Crystal record: ZrTi4C5 (I4/m)

This crystal was modelled from TaTi4C5 (I4/m; itself a constructed crystal) by replacing Ta by Zr.

Structure relaxed by r2SCAN in our DFT code. Relaxed separately: PBEsol (our DFT code) and the machine-learned potential PET-OMAD-S.

Computing times, on virtual CPUs of a shared AMD EPYC server
Method | k-points | One run
r2SCAN (our DFT code) | 8×8×8 | 61 s on 1 CPU
PBEsol (our DFT code) | 8×8×8 | 38 s on 1 CPU
MS-PBEl (VASP) | 8×8×8 | not given
SCAN (VASP) | 8×8×8 | not given
HSE06 (our DFT code) | 8×8×8 | 73 s on 8 CPUs
HSE12s (our DFT code) | 8×8×8 | 84 s on 8 CPUs
PET-OMAD-S | n/a | under 1 s on 1 CPU
One run is the wall time to compute the 10-atom cell from scratch, at fixed geometry with those k-points, plus any analysis of its bands, orbitals and charges, which differs between methods.

The formation energy's elemental references include diamond-cubic C. The resistivity is only the part that phonons cause in a perfect, ordered crystal, by the Boltzmann equation with harmonic phonons and no thermal expansion. In tests, half of 74 compounds measured 1.1 to 2 times r2SCAN's value, or 1.2 to 2.1 times PBEsol's, in part from their defects. A quarter measured more, carbides often several times as much, and a few about a third less than was computed. The mean over directions is the inverse of the mean conductivity, and is near a polycrystal's value.

data_ZrTi4C5
_symmetry_space_group_name_H-M 'I4/m'
_symmetry_Int_Tables_number 87
_cell_length_a 6.976
_cell_length_b 6.976
_cell_length_c 4.425
_cell_angle_alpha 90
_cell_angle_beta 90
_cell_angle_gamma 90
loop_
_atom_site_label
_atom_site_fract_x
_atom_site_fract_y
_atom_site_fract_z
C1 0 0 0.5
C2 0.3081 0.1021 0
Ti1 0.1978 0.4003 0
Zr1 0 0 0

Property | Method and value
Formation energy (eV/atom) | r2SCAN gives −0.993, PBEsol gives −0.874, PET-OMAD-S gives −0.877
Volume per atom (Å³) | r2SCAN gives 10.77, PBEsol gives 10.50, PET-OMAD-S gives 10.51
Resistivity from phonons at 300 K (mean over directions), in μΩ cm | r2SCAN gives 16.6, PBEsol gives 16.2
Bulk modulus (GPa) | PBEsol gives 257, PET-OMAD-S gives 222

It has no band gap in r2SCAN, and the states at the Fermi level are mainly C p and Ti d. It has none in HSE06 or HSE12s either.

At 0 K, r2SCAN finds no imaginary vibration in a supercell of 640 atoms.